Computed properties of Rb2NbBr2I4 (I4/mmm)

Rb2NbBr2I4 was derived from Cs2NbBr2I4 (I4/mmm; itself a constructed crystal) by replacing Cs by Rb.

Our DFT code relaxed the cell in r2SCAN, with our DFT code's soft PAW datasets, plane waves to 500 eV, Gaussian smearing of 0.1 eV. That geometry also served for the hybrid HSE06 (our DFT code). A copy was also relaxed with PBEsol (our DFT code) and the machine-learned potential SevenNet-0.

Computing times, on virtual CPUs of a shared AMD EPYC server
Method | k-points | One run
r2SCAN (our DFT code) | 5×5×5 | 46 s on 1 CPU
r2SCAN (GPAW) | 5×5×5 | not given
PBEsol (our DFT code) | 5×5×5 | 35 s on 1 CPU
HSE06 (our DFT code) | 5×5×5 | 36 s on 8 CPUs
SevenNet-0 | n/a | under 1 s on 1 CPU
PBEsol+DMFT (w2dynamics) | 6×6×6 | not given
One run is the wall time to compute the 9-atom cell from scratch, at fixed geometry with those k-points, plus any analysis of its bands, orbitals and charges, which differs between methods. DMFT's k-points and times are for primitive cells, which can have fewer atoms, and one run covers its bands and all the iterations of its loop.

The formation energy's elemental references include the Br2 molecule and the I2 molecule. HSE06 tends to make a metal's bands too wide and its moments too large, so a GGA is often nearer to measurement. The density of states is a broadened average over interpolated bands, and can be 20% or more from the value at the Fermi level itself. A review of the runs doubts the density of states and band gap from HSE06 (our DFT code), as a missing or small moment may come from starting with too little spin, or none.

The crystal is tetragonal (I4/mmm). Its primitive cell in extended XYZ format, in Å:
9
Lattice="-4.129 4.129 5.22 4.129 -4.129 5.22 4.129 4.129 -5.22" pbc="T T T"
Br 0 0 2.529
Br 0 0 7.912
Nb 0 0 0
I 2.003 2.003 0
I 2.127 2.127 5.22
I 2.127 -2.127 5.22
I -2.127 2.127 5.22
Rb 0 4.129 2.61
Rb 4.129 0 2.61

At 0 K, PBEsol finds a vibration that is very soft or unstable.

Formation energy (eV/atom): r2SCAN gives −1.368, PBEsol gives −1.227, SevenNet-0 gives −1.227
Volume per atom (Å³): r2SCAN gives 39.55, PBEsol gives 36.99, SevenNet-0 gives 42.18
Density of states at E_F (states/eV per atom): r2SCAN gives 0.92, HSE06 gives 0.44, PBEsol gives 0.93
Highest phonon at Γ (cm⁻¹): PBEsol gives 242, SevenNet-0 gives 225

It has no band gap in r2SCAN, and the states at the Fermi level are mainly Nb d. It has none in HSE06 either. Dynamical mean-field theory (PBEsol+DMFT in w2dynamics; U = 3.1 eV and J = 0.48 eV on Nb d; a static U of 3 eV on Br p and 3 eV on I p) describes the paramagnet at 600 K. Such results depend on U and J, and some true Mott insulators stay metals. The paramagnet is a bad metal, in which d electrons of Nb scatter too strongly to form quasiparticles, so it has no mass enhancement. It has unscreened d moments of up to 1.0 μB.